Relaxed structures from a DFT study of these cases:
- the reaction MoF6 → MoF5* + F* at a full inhibitor layer of acetic acid (bound by AcOH + OH* → C2H3O2* + H2O; 5.4 per nm²), less one molecule per cell, on amorphous Al2O3 with 7.2 OH per nm²
- the reaction [C2H3O2]* + MoF6 → F* + [C2H3O2]MoF5* at a full inhibitor layer of acetic acid (bound by AcOH + OH* → C2H3O2* + H2O; 5.4 per nm²), less one molecule per cell, on amorphous Al2O3 with 7.2 OH per nm²
- the reaction O-H* + MoF6 → O-MoF5* + HF at a full inhibitor layer of acetic acid (bound by AcOH + OH* → C2H3O2* + H2O; 5.4 per nm²), less one molecule per cell, on amorphous Al2O3 with 7.2 OH per nm²
- MoF6 adsorbed on a full inhibitor layer of acetic acid (bound by AcOH + OH* → C2H3O2* + H2O; 5.4 per nm²), less one molecule per cell, on amorphous Al2O3 with 7.2 OH per nm²
- the reaction O-H* + MoF6 → O-MoF5* + HF at a full inhibitor layer of acetic acid (bound by AcOH + OH* → C2H3O2* + H2O; 5.4 per nm²) on amorphous Al2O3 with 7.2 OH per nm²
- the reaction [C2H3O2]* + MoF6 → F* + [C2H3O2]MoF5* at a full inhibitor layer of acetic acid (bound by AcOH + OH* → C2H3O2* + H2O; 5.4 per nm²) on amorphous Al2O3 with 7.2 OH per nm²
- MoF6 adsorbed on a full inhibitor layer of acetic acid (bound by AcOH + OH* → C2H3O2* + H2O; 5.4 per nm²) on amorphous Al2O3 with 7.2 OH per nm²

They can include metastable forms and reference structures, such as a clean host or a free molecule. Learned potentials proposed many of the starting structures, and made any amorphous part.

A slab (Al36C10H24O66), relaxed in r2SCAN+rVV10 with the first 52 atoms held:
136
Lattice="10.3634 0 0 -0.0736 10.699 0 0 0 27.5" pbc="T T F"
H 0.559 4.656 6
H 9.607 0.713 6.199
H 5.632 10.403 6.731
O 0.467 5.129 6.829
O 9.748 10.666 6.761
H 9.216 6.821 7.071
O 5.081 10.394 7.52
H 5.85 3.325 7.611
H 1.074 0.032 7.696
O 8.667 6.339 7.703
O 9.895 2.857 7.856
O 7.309 9.059 7.923
O 7.394 1.112 8.008
O 5.21 2.731 8.013
O 2.407 3.369 8.13
Al 9.449 4.684 8.081
Al 1.776 5.05 8.104
O 2.843 6.349 8.106
Al 8.641 10.293 8.097
O 1.708 0.529 8.281
Al 1.059 2.227 8.485
Al 5.694 1.061 8.626
O 7.882 4.029 8.639
O 9.609 8.793 8.656
Al 8.473 2.212 8.85
Al 5.698 9.097 8.78
Al 8.071 7.672 8.858
O 3.776 9.044 9.201
Al 3.864 3.176 9.336
O 0.419 4.942 9.326
O 9.387 0.712 9.424
Al 3.141 7.388 9.432
O 4.031 1.361 9.509
O 6.329 7.542 9.528
Al 2.936 10.63 9.5
O 5.972 10.427 9.972
Al 6.879 4.149 10.114
O 0.801 2.328 10.245
O 5.134 4.168 10.174
Al 10.305 8.272 10.16
O 1.593 7.613 10.329
O 9.011 7.104 10.36
O 7.605 2.534 10.503
O 2.728 4.054 10.619
Al 0.226 0.58 10.739
O 4.096 6.629 10.674
Al 0.954 4.024 10.781
O 1.936 10.629 10.955
O 7.274 5.504 11.122
Al 5.875 6.843 11.183
O 9.971 9.604 11.252
Al 4.009 4.947 11.604
Al 5.883 10.163 11.635
Al 8.894 5.905 11.675
O 10.04 4.522 11.909
Al 8.048 1.875 12.092
Al 1.995 7.293 12.113
O 6.382 8.494 12.14
O 9.723 1.271 12.234
O 4.417 10.612 12.533
O 6.844 0.672 12.554
O 2.446 5.638 12.576
O 5.265 5.946 12.626
O 0.321 7.478 12.742
Al 2.571 10.428 12.7
O 4.541 3.595 12.762
Al 10.069 9.134 12.921
O 2.879 8.561 13.032
O 7.714 3.216 13.198
O 2.351 1.452 13.372
O 8.594 5.917 13.423
O 0.884 10.236 13.546
Al 0.422 1.249 13.724
Al 3.561 2.598 13.836
Al 6.073 3.487 13.757
Al 9.488 4.296 13.785
Al 6.935 8.561 13.867
O 8.722 8.596 13.943
Al 5.516 0.405 13.993
O 0.149 2.902 14.235
Al 2.133 5.367 14.309
Al 5.08 6.135 14.324
Al 9.705 6.954 14.43
O 5.18 2.046 14.518
O 0.433 5.507 14.61
O 5.522 7.802 14.665
Al 3.641 8.338 14.68
O 6.759 10.129 14.723
O 2.877 3.847 14.881
O 3.416 6.495 14.863
O 4.09 10.148 14.942
O 6.109 4.844 14.97
O 9.526 0.878 15.215
O 0.521 8.006 15.439
O 8.72 3.989 15.529
Al 8.12 10.581 15.74
O 8.379 6.722 15.806
H 3.841 10.433 15.826
Al 9.745 2.575 15.896
H 2.849 3.744 15.926
Al 7.554 5.151 16.018
O 2.53 8.588 16.145
H 8.355 7.468 16.431
C 1.33 8.225 16.374
O 0.929 2.65 16.792
O 7.217 0.939 16.872
O 8.376 9.239 16.881
O 2.707 3.81 17.367
O 8.798 2.343 17.543
C 1.572 3.377 17.637
O 6.833 5.09 17.634
C 7.71 1.754 17.728
C 0.893 8.104 17.793
H 0.169 7.295 17.902
H 6.513 7.785 17.877
H 0.382 9.028 18.081
H 5.889 9.402 18.119
C 7.986 9.346 18.161
H 1.748 7.953 18.447
C 6.661 8.7 18.451
H 5.998 2.511 18.688
C 7.456 5.496 18.725
O 8.626 5.841 18.739
H 0.079 4.356 18.778
C 6.924 2.003 18.966
C 0.928 3.688 18.95
O 8.623 9.959 18.987
H 6.669 1.051 19.43
H 0.524 2.776 19.391
H 6.545 8.52 19.516
H 1.637 4.168 19.619
H 7.494 2.616 19.658
H 5.68 6.102 19.738
C 6.578 5.518 19.946
H 6.239 4.508 20.177
H 7.116 5.933 20.794
